Relaxed surfaces of BaY2CoO5 (Pnma)

Miller indices refer to the conventional cell with roughly a = 12.3 Å, b = 5.7 Å, c = 7.1 Å. A slab's termination, or an adsorbate's site, needn't be the most stable one. Unless it was free, the lattice is the bulk crystal's, which may come from another functional.

A (011) slab with H added as an adsorbate (8 Ba, 8 Co, 1 H, 40 O and 16 Y atoms, net moment 1 μB), relaxed in r2SCAN+U with the first 18 atoms held:
73
Lattice="9.1008 0 0 0 12.2858 0 0 0 24.1916" pbc="T T F"
O 8.807 0.927 6.917
O 4.258 5.217 6.919
Ba 7.027 7.864 7.014
Ba 2.486 10.581 7.033
Co 1.438 1.498 7.097
Co 5.989 4.646 7.1
O 4.444 8.764 7.08
O 8.985 9.664 7.078
O 3.125 1.194 7.685
O 7.68 4.945 7.684
O 5.683 2.918 8.021
O 1.133 3.223 8.023
O 1.143 6.994 7.987
Y 3.377 7.039 7.957
O 5.691 11.433 7.988
Y 7.926 11.393 7.957
Y 7.949 2.636 8.121
Y 3.399 3.507 8.121
Y 5.025 0.844 9.199
Y 0.486 5.29 9.201
Y 0.382 8.685 9.172
O 2.685 9.012 9.206
O 7.236 9.42 9.249
Y 4.938 9.73 9.165
O 7.36 0.903 9.407
O 2.827 5.253 9.395
O 5.108 7.36 9.444
O 0.551 11.086 9.443
O 8.291 6.899 10.134
O 3.727 11.502 10.122
Ba 1.459 1.188 10.202
O 3.842 2.704 10.201
O 8.425 3.453 10.181
Ba 6.009 4.964 10.197
Co 6.664 7.995 10.58
Co 2.094 10.411 10.561
Co 2.66 4.258 11.123
Co 7.191 1.84 11.17
Ba 3.322 7.359 11.485
O 0.997 8.834 11.469
O 5.487 9.563 11.52
Ba 7.846 11.088 11.525
O 5.567 0.737 11.563
O 1.063 5.36 11.594
O 8.826 1.282 12.215
O 6.589 3.403 12.291
O 4.154 4.918 12.313
O 6.479 6.955 12.296
O 1.916 11.428 12.298
Y 4.276 11.348 12.443
Y 4.437 2.537 12.484
O 2.106 2.823 12.484
Y 8.91 3.598 12.454
Y 8.827 6.994 12.478
O 8.185 8.971 13.481
Y 6.009 8.787 13.615
Y 1.259 9.661 13.605
Y 1.369 0.85 13.686
Y 6.001 5.183 13.731
O 8.217 5.245 13.738
O 3.604 9.428 13.679
O 3.647 0.782 13.787
O 1.665 7.38 14.036
O 6.078 11.093 14.067
Ba 2.442 4.701 14.446
O 4.864 3.415 14.619
Co 3.363 7.749 14.598
O 0.623 2.782 14.741
Co 7.837 11.248 14.681
O 5.046 7.036 14.758
O 0.548 11.422 14.812
Ba 5.437 1.031 15.391
H 9.025 2.966 15.374

A (011) slab with H added as an adsorbate (8 Ba, 8 Co, 1 H, 40 O and 16 Y atoms, net moment 1 μB), relaxed in r2SCAN+U with the first 18 atoms held:
73
Lattice="9.1008 0 0 0 12.2858 0 0 0 24.1916" pbc="T T F"
O 8.807 0.927 6.917
O 4.258 5.217 6.919
Ba 7.027 7.864 7.014
Ba 2.486 10.581 7.033
Co 1.438 1.498 7.097
Co 5.989 4.646 7.1
O 4.444 8.764 7.08
O 8.985 9.664 7.078
O 3.125 1.194 7.685
O 7.68 4.945 7.684
O 5.683 2.918 8.021
O 1.133 3.223 8.023
O 1.143 6.994 7.987
Y 3.377 7.039 7.957
O 5.691 11.433 7.988
Y 7.926 11.393 7.957
Y 7.949 2.636 8.121
Y 3.399 3.507 8.121
Y 5.06 0.855 9.222
Y 0.47 5.299 9.181
Y 0.385 8.703 9.171
O 2.691 8.998 9.249
O 7.234 9.417 9.238
Y 4.945 9.739 9.175
O 7.39 0.845 9.357
O 2.797 5.26 9.405
O 0.575 11.073 9.443
O 5.123 7.335 9.456
O 8.324 6.922 10.148
O 3.742 11.515 10.133
Ba 1.448 1.194 10.22
O 3.865 2.72 10.186
O 8.449 3.512 10.17
Ba 6.028 4.931 10.228
Co 6.684 7.988 10.574
Co 2.108 10.443 10.569
Co 7.185 1.981 11.064
Co 2.622 4.31 11.135
Ba 7.777 11.269 11.441
Ba 3.323 7.388 11.471
O 0.956 8.838 11.525
O 5.478 9.537 11.51
O 5.568 0.748 11.612
O 1.036 5.401 11.69
O 4.174 4.973 12.262
O 1.941 11.451 12.307
O 8.766 1.25 12.361
Y 4.394 2.542 12.445
O 2.093 2.826 12.381
Y 8.929 3.542 12.446
O 6.608 6.985 12.353
O 6.649 3.443 12.526
Y 8.912 7.077 12.484
Y 4.276 11.45 12.497
Y 5.944 8.793 13.569
Y 1.369 9.721 13.589
O 3.647 0.888 13.713
Y 5.858 5.241 13.745
O 8.202 9.085 13.697
O 3.633 9.413 13.679
Y 1.403 0.967 13.767
O 8.212 5.335 13.992
O 1.616 7.403 14.038
O 6.205 11.099 14
Ba 6.743 1.619 14.498
O 0.382 2.831 14.601
O 4.826 3.543 14.618
Ba 2.403 4.481 14.608
Co 3.309 7.7 14.604
Co 7.902 10.808 14.592
H 8.571 4.74 14.672
O 5.03 7.094 14.754
O 0.514 11.429 14.799

A (011) slab with H added as an adsorbate (8 Ba, 8 Co, 1 H, 40 O and 16 Y atoms, net moment 1 μB), relaxed in r2SCAN+U with the first 18 atoms held:
73
Lattice="9.1008 0 0 0 12.2858 0 0 0 24.1916" pbc="T T F"
O 8.807 0.927 6.917
O 4.258 5.217 6.919
Ba 7.027 7.864 7.014
Ba 2.486 10.581 7.033
Co 1.438 1.498 7.097
Co 5.989 4.646 7.1
O 4.444 8.764 7.08
O 8.985 9.664 7.078
O 3.125 1.194 7.685
O 7.68 4.945 7.684
O 5.683 2.918 8.021
O 1.133 3.223 8.023
O 1.143 6.994 7.987
Y 3.377 7.039 7.957
O 5.691 11.433 7.988
Y 7.926 11.393 7.957
Y 7.949 2.636 8.121
Y 3.399 3.507 8.121
Y 5.027 0.848 9.194
Y 0.466 5.291 9.187
Y 0.389 8.695 9.165
O 2.688 9.012 9.214
O 7.231 9.415 9.25
Y 4.94 9.733 9.172
O 7.353 0.9 9.407
O 2.788 5.256 9.405
O 0.555 11.075 9.441
O 5.112 7.35 9.454
O 8.318 6.917 10.143
O 3.737 11.498 10.136
Ba 1.468 1.184 10.206
O 3.915 2.733 10.171
O 8.417 3.447 10.172
Ba 6.004 4.948 10.201
Co 6.669 7.983 10.588
Co 2.081 10.424 10.582
Co 2.617 4.282 11.126
Co 7.174 1.872 11.157
Ba 3.332 7.402 11.493
O 1.001 8.822 11.48
O 5.48 9.533 11.529
Ba 7.824 11.124 11.531
O 5.569 0.753 11.575
O 1.022 5.349 11.709
O 8.81 1.284 12.187
O 2.136 2.762 12.315
O 6.605 3.45 12.331
O 4.147 4.952 12.288
O 6.561 6.922 12.33
O 1.914 11.449 12.306
Y 4.409 2.54 12.445
Y 8.912 3.535 12.496
Y 8.878 7.078 12.456
Y 4.254 11.375 12.469
O 8.184 9.019 13.468
Y 6.005 8.809 13.617
Y 1.267 9.729 13.627
Y 5.852 5.204 13.727
O 3.591 9.436 13.677
O 3.654 0.825 13.802
Y 1.331 0.974 13.752
O 8.169 5.307 13.993
O 1.604 7.408 14.048
O 6.082 11.097 14.054
O 0.584 2.928 14.534
Ba 2.398 4.606 14.518
O 4.799 3.461 14.613
Co 3.308 7.743 14.594
H 8.545 4.745 14.69
O 5.014 7.065 14.738
Co 7.846 11.248 14.672
O 0.55 11.464 14.829
Ba 5.547 1.103 15.326

A (011) slab with H added as an adsorbate (8 Ba, 8 Co, 1 H, 40 O and 16 Y atoms, net moment 1 μB), relaxed in r2SCAN+U with the first 18 atoms held:
73
Lattice="9.1008 0 0 0 12.2858 0 0 0 24.1916" pbc="T T F"
O 8.807 0.927 6.917
O 4.258 5.217 6.919
Ba 7.027 7.864 7.014
Ba 2.486 10.581 7.033
Co 1.438 1.498 7.097
Co 5.989 4.646 7.1
O 4.444 8.764 7.08
O 8.985 9.664 7.078
O 3.125 1.194 7.685
O 7.68 4.945 7.684
O 5.683 2.918 8.021
O 1.133 3.223 8.023
O 1.143 6.994 7.987
Y 3.377 7.039 7.957
O 5.691 11.433 7.988
Y 7.926 11.393 7.957
Y 7.949 2.636 8.121
Y 3.399 3.507 8.121
Y 5.031 0.852 9.195
Y 0.486 5.284 9.187
Y 0.373 8.691 9.183
O 7.238 9.428 9.237
Y 4.938 9.738 9.186
O 2.673 8.974 9.307
O 7.38 0.883 9.389
O 2.827 5.258 9.385
O 5.12 7.34 9.44
O 0.584 11.084 9.421
O 8.283 6.88 10.105
O 3.73 11.529 10.094
Ba 1.49 1.217 10.22
O 3.846 2.71 10.196
O 8.39 3.436 10.195
Ba 6.036 4.944 10.212
Co 6.681 7.998 10.561
Co 2.111 10.456 10.56
Co 7.219 1.866 11.128
Co 2.683 4.298 11.137
O 5.597 0.769 11.538
O 1.053 5.365 11.544
Ba 3.343 7.353 11.478
O 5.453 9.548 11.481
Ba 7.855 11.137 11.459
O 0.735 8.906 11.584
O 8.807 1.212 12.211
O 4.256 4.963 12.225
O 6.553 7.072 12.319
O 2.001 11.372 12.3
Y 4.408 2.55 12.515
O 2.116 2.883 12.471
O 6.654 3.271 12.47
Y 8.963 3.569 12.529
Y 8.88 6.93 12.451
Y 4.344 11.442 12.489
Y 5.917 8.815 13.606
Y 1.424 9.654 13.613
Y 1.415 0.852 13.743
O 3.66 0.855 13.7
Y 5.967 5.257 13.731
O 8.2 5.269 13.714
O 3.659 9.334 13.694
O 6.227 11.028 13.858
O 1.687 7.287 14.01
O 8.271 8.682 14.12
O 0.338 2.589 14.611
O 4.878 3.547 14.612
Co 3.364 7.595 14.609
Co 7.937 10.985 14.609
Ba 6.858 1.711 14.701
Ba 2.318 4.379 14.705
O 5.109 7.076 14.8
O 0.656 11.324 14.795
H 8.431 8.194 14.938

A (011) slab with H added as an adsorbate (8 Ba, 8 Co, 1 H, 40 O and 16 Y atoms, net moment 1 μB), relaxed in r2SCAN+U with the first 18 atoms held:
73
Lattice="9.1008 0 0 0 12.2858 0 0 0 24.1916" pbc="T T F"
O 8.807 0.927 6.917
O 4.258 5.217 6.919
Ba 7.027 7.864 7.014
Ba 2.486 10.581 7.033
Co 1.438 1.498 7.097
Co 5.989 4.646 7.1
O 4.444 8.764 7.08
O 8.985 9.664 7.078
O 3.125 1.194 7.685
O 7.68 4.945 7.684
O 5.683 2.918 8.021
O 1.133 3.223 8.023
O 1.143 6.994 7.987
Y 3.377 7.039 7.957
O 5.691 11.433 7.988
Y 7.926 11.393 7.957
Y 7.949 2.636 8.121
Y 3.399 3.507 8.121
Y 5.036 0.854 9.203
Y 0.48 5.287 9.199
Y 0.381 8.689 9.16
O 2.679 9.014 9.228
O 7.231 9.422 9.217
Y 4.926 9.747 9.169
O 7.378 0.892 9.393
O 2.814 5.239 9.396
O 5.086 7.342 9.447
O 0.552 11.072 9.447
O 8.249 6.908 10.101
O 3.73 11.531 10.124
Ba 1.465 1.206 10.229
O 3.856 2.688 10.198
O 8.41 3.452 10.206
Ba 6.019 4.951 10.233
Co 6.623 8.024 10.549
Co 2.109 10.427 10.552
Co 7.238 1.877 11.138
Co 2.655 4.304 11.158
Ba 3.323 7.332 11.511
O 0.95 8.801 11.517
O 5.507 9.587 11.47
Ba 7.832 11.095 11.47
O 5.624 0.748 11.58
O 1.049 5.436 11.576
O 8.762 1.215 12.263
O 4.232 4.885 12.264
O 6.432 7.004 12.269
O 1.92 11.424 12.273
Y 8.748 7.027 12.38
Y 4.421 2.522 12.476
O 2.097 2.86 12.455
O 6.676 3.293 12.469
Y 4.281 11.413 12.48
Y 8.981 3.637 12.572
O 3.577 9.338 13.527
Y 5.836 8.744 13.602
O 8.155 9.019 13.646
Y 1.399 9.676 13.56
Y 1.386 0.883 13.717
O 3.623 0.852 13.688
O 8.203 5.364 13.713
Y 5.97 5.24 13.753
O 6.159 11.047 14.021
O 1.507 7.414 14.284
Ba 6.872 1.657 14.64
O 0.352 2.61 14.63
O 4.946 3.456 14.64
Co 7.858 10.729 14.575
O 0.48 11.351 14.746
Ba 2.516 4.197 14.816
O 5.18 7.011 14.848
Co 3.405 7.407 14.755
H 0.862 7.044 14.898

A (011) slab with H added as an adsorbate (8 Ba, 8 Co, 1 H, 40 O and 16 Y atoms, net moment 1 μB), relaxed in r2SCAN+U with the first 18 atoms held:
73
Lattice="9.1008 0 0 0 12.2858 0 0 0 24.1916" pbc="T T F"
O 8.807 0.927 6.917
O 4.258 5.217 6.919
Ba 7.027 7.864 7.014
Ba 2.486 10.581 7.033
Co 1.438 1.498 7.097
Co 5.989 4.646 7.1
O 4.444 8.764 7.08
O 8.985 9.664 7.078
O 3.125 1.194 7.685
O 7.68 4.945 7.684
O 5.683 2.918 8.021
O 1.133 3.223 8.023
O 1.143 6.994 7.987
Y 3.377 7.039 7.957
O 5.691 11.433 7.988
Y 7.926 11.393 7.957
Y 7.949 2.636 8.121
Y 3.399 3.507 8.121
Y 5.024 0.836 9.192
Y 0.479 5.29 9.198
Y 0.391 8.688 9.164
O 2.688 9.007 9.183
O 7.241 9.418 9.247
Y 4.935 9.724 9.171
O 7.36 0.897 9.404
O 2.835 5.251 9.436
O 5.124 7.356 9.428
O 0.566 11.085 9.425
O 8.312 6.897 10.147
O 3.725 11.495 10.111
Ba 1.46 1.172 10.197
O 3.81 2.765 10.211
O 8.425 3.462 10.171
Ba 5.986 4.952 10.212
Co 6.667 7.985 10.575
Co 2.088 10.398 10.575
Co 2.6 4.162 11.03
Co 7.184 1.837 11.171
O 5.543 0.76 11.533
Ba 3.311 7.273 11.46
O 1.023 8.838 11.451
O 5.494 9.573 11.515
Ba 7.843 11.088 11.517
O 1.138 5.329 11.58
O 8.833 1.283 12.195
O 6.602 3.409 12.283
O 4.171 4.907 12.331
O 6.487 6.958 12.29
O 1.918 11.442 12.286
O 2.113 2.86 12.44
Y 8.922 3.595 12.434
Y 4.275 11.367 12.438
Y 4.431 2.574 12.497
Y 8.851 6.996 12.464
O 8.199 8.958 13.447
Y 6.024 8.796 13.596
Y 1.272 9.659 13.59
Y 1.372 0.859 13.677
Y 6.017 5.176 13.731
O 8.251 5.254 13.709
O 3.594 9.46 13.69
O 3.642 0.803 13.783
O 1.702 7.402 13.997
O 6.089 11.108 14.045
Ba 2.41 4.757 14.365
O 4.902 3.404 14.624
Co 3.433 7.766 14.579
O 0.622 2.781 14.71
Co 7.833 11.293 14.658
O 5.088 7.034 14.779
O 0.548 11.433 14.793
Ba 5.401 1.056 15.428
H 9.039 2.924 15.367

A (011) slab with H added as an adsorbate (8 Ba, 8 Co, 1 H, 40 O and 16 Y atoms, net moment 3 μB), relaxed in r2SCAN+U with the first 18 atoms held:
73
Lattice="9.1008 0 0 0 12.2858 0 0 0 24.1916" pbc="T T F"
O 8.807 0.927 6.917
O 4.258 5.217 6.919
Ba 7.027 7.864 7.014
Ba 2.486 10.581 7.033
Co 1.438 1.498 7.097
Co 5.989 4.646 7.1
O 4.444 8.764 7.08
O 8.985 9.664 7.078
O 3.125 1.194 7.685
O 7.68 4.945 7.684
O 5.683 2.918 8.021
O 1.133 3.223 8.023
O 1.143 6.994 7.987
Y 3.377 7.039 7.957
O 5.691 11.433 7.988
Y 7.926 11.393 7.957
Y 7.949 2.636 8.121
Y 3.399 3.507 8.121
Y 5.022 0.834 9.195
Y 0.479 5.296 9.194
Y 0.386 8.691 9.169
O 2.68 9.021 9.187
Y 4.946 9.702 9.152
O 7.234 9.388 9.253
O 7.363 0.897 9.407
O 2.828 5.269 9.392
O 5.11 7.374 9.422
O 0.55 11.087 9.446
O 8.248 6.927 10.139
O 3.749 11.477 10.136
Ba 1.447 1.194 10.202
O 3.782 2.696 10.206
O 8.432 3.449 10.178
Ba 6.062 5.071 10.192
Co 2.091 10.414 10.567
Co 6.745 8.101 10.666
Co 2.685 4.251 11.079
Co 7.177 1.871 11.154
Ba 3.374 7.374 11.454
O 1.033 8.824 11.461
O 5.545 9.529 11.507
Ba 7.845 11.134 11.527
O 5.56 0.754 11.554
O 1.059 5.337 11.575
O 8.819 1.287 12.211
O 6.58 3.434 12.273
O 4.133 4.932 12.345
O 6.48 6.972 12.252
O 1.925 11.44 12.293
Y 4.287 11.362 12.439
Y 4.428 2.553 12.494
O 2.106 2.83 12.52
Y 8.909 3.593 12.453
Y 8.857 6.994 12.461
O 8.215 8.959 13.467
Y 6.054 8.795 13.611
O 3.618 9.43 13.649
Y 1.285 9.656 13.59
Y 1.377 0.865 13.68
Y 6.005 5.175 13.719
O 8.225 5.265 13.719
O 3.662 0.778 13.791
O 1.709 7.395 14.022
O 6.101 11.1 14.061
Ba 2.385 4.739 14.394
O 4.896 3.401 14.621
Co 3.442 7.748 14.581
O 0.585 2.763 14.748
Co 7.846 11.275 14.684
O 5.111 7.042 14.781
O 0.56 11.418 14.802
Ba 5.41 1.054 15.428
H 8.98 2.845 15.393

A (011) slab with H added as an adsorbate (8 Ba, 8 Co, 1 H, 40 O and 16 Y atoms, net moment 1 μB), relaxed in r2SCAN+U with the first 18 atoms held:
73
Lattice="9.1008 0 0 0 12.2858 0 0 0 24.1916" pbc="T T F"
O 8.807 0.927 6.917
O 4.258 5.217 6.919
Ba 7.027 7.864 7.014
Ba 2.486 10.581 7.033
Co 1.438 1.498 7.097
Co 5.989 4.646 7.1
O 4.444 8.764 7.08
O 8.985 9.664 7.078
O 3.125 1.194 7.685
O 7.68 4.945 7.684
O 5.683 2.918 8.021
O 1.133 3.223 8.023
O 1.143 6.994 7.987
Y 3.377 7.039 7.957
O 5.691 11.433 7.988
Y 7.926 11.393 7.957
Y 7.949 2.636 8.121
Y 3.399 3.507 8.121
Y 5.021 0.838 9.2
Y 0.485 5.291 9.203
Y 0.39 8.688 9.168
O 2.689 9.009 9.194
Y 4.939 9.728 9.161
O 7.242 9.427 9.253
O 7.357 0.898 9.409
O 2.838 5.271 9.396
O 5.126 7.362 9.436
O 0.564 11.086 9.433
O 8.297 6.898 10.141
O 3.733 11.488 10.123
Ba 1.449 1.182 10.207
O 3.799 2.703 10.204
O 8.425 3.45 10.179
Ba 6.034 4.976 10.205
Co 6.671 8.003 10.585
Co 2.086 10.406 10.575
Co 2.687 4.24 11.086
Co 7.179 1.843 11.172
Ba 3.345 7.359 11.474
O 1.024 8.828 11.459
O 5.495 9.558 11.526
Ba 7.836 11.1 11.526
O 5.553 0.745 11.56
O 1.071 5.326 11.594
O 8.819 1.275 12.214
O 6.583 3.414 12.282
O 4.137 4.917 12.348
O 6.475 6.948 12.298
O 1.92 11.435 12.297
Y 4.277 11.352 12.447
Y 4.424 2.54 12.517
O 2.109 2.812 12.517
Y 8.91 3.582 12.459
Y 8.841 6.981 12.47
O 8.197 8.959 13.458
Y 6.03 8.786 13.614
Y 1.268 9.649 13.597
Y 1.378 0.853 13.692
Y 6.006 5.167 13.741
O 8.23 5.246 13.733
O 3.595 9.424 13.675
O 3.658 0.77 13.808
O 1.693 7.386 14.016
O 6.092 11.084 14.066
Ba 2.385 4.732 14.4
O 4.894 3.388 14.627
Co 3.423 7.742 14.597
O 0.591 2.759 14.746
Co 7.844 11.253 14.683
O 5.084 7.024 14.797
O 0.555 11.41 14.81
Ba 5.435 1.029 15.425
H 9.005 2.884 15.404

A (011) slab (8 Ba, 8 Co, 40 O and 16 Y atoms), relaxed in r2SCAN+U with the first 18 atoms held:
72
Lattice="9.1008 0 0 0 12.2858 0 0 0 24.1916" pbc="T T F"
O 8.807 0.927 6.917
O 4.258 5.217 6.919
Ba 7.027 7.864 7.014
Ba 2.486 10.581 7.033
Co 1.438 1.498 7.097
Co 5.989 4.646 7.1
O 4.444 8.764 7.08
O 8.985 9.664 7.078
O 3.125 1.194 7.685
O 7.68 4.945 7.684
O 5.683 2.918 8.021
O 1.133 3.223 8.023
O 1.143 6.994 7.987
Y 3.377 7.039 7.957
O 5.691 11.433 7.988
Y 7.926 11.393 7.957
Y 7.949 2.636 8.121
Y 3.399 3.507 8.121
Y 5.028 0.851 9.201
Y 0.477 5.292 9.2
Y 0.384 8.688 9.171
O 2.687 9.004 9.237
O 7.238 9.426 9.24
Y 4.937 9.74 9.177
O 7.371 0.886 9.392
O 2.82 5.255 9.391
O 5.11 7.345 9.444
O 0.563 11.084 9.439
O 8.282 6.898 10.119
O 3.729 11.531 10.118
Ba 1.47 1.2 10.223
O 3.846 2.705 10.198
O 8.394 3.438 10.198
Ba 6.019 4.943 10.223
Co 6.668 7.994 10.554
Co 2.116 10.433 10.555
Co 7.21 1.852 11.135
Co 2.658 4.291 11.136
Ba 3.305 7.344 11.467
O 0.93 8.849 11.493
O 5.478 9.582 11.494
Ba 7.857 11.085 11.467
O 5.595 0.756 11.571
O 1.045 5.388 11.571
O 8.764 1.202 12.249
O 4.214 4.941 12.25
O 6.507 7.032 12.299
O 1.955 11.399 12.3
Y 4.391 2.546 12.515
O 2.087 2.861 12.453
O 6.638 3.282 12.454
Y 8.94 3.598 12.516
Y 8.848 6.994 12.489
Y 4.298 11.436 12.49
Y 5.927 8.78 13.57
Y 1.376 9.651 13.571
Y 1.399 0.895 13.733
O 3.634 0.854 13.702
Y 5.949 5.25 13.733
O 8.184 5.291 13.702
O 8.193 9.062 13.672
O 3.642 9.368 13.672
O 1.647 7.339 14.005
O 6.198 11.09 14.005
O 0.336 2.622 14.612
O 4.888 3.522 14.613
Co 3.336 7.64 14.592
Co 7.887 10.789 14.593
Ba 6.843 1.715 14.665
Ba 2.294 4.429 14.665
O 5.068 7.071 14.771
O 0.518 11.36 14.773
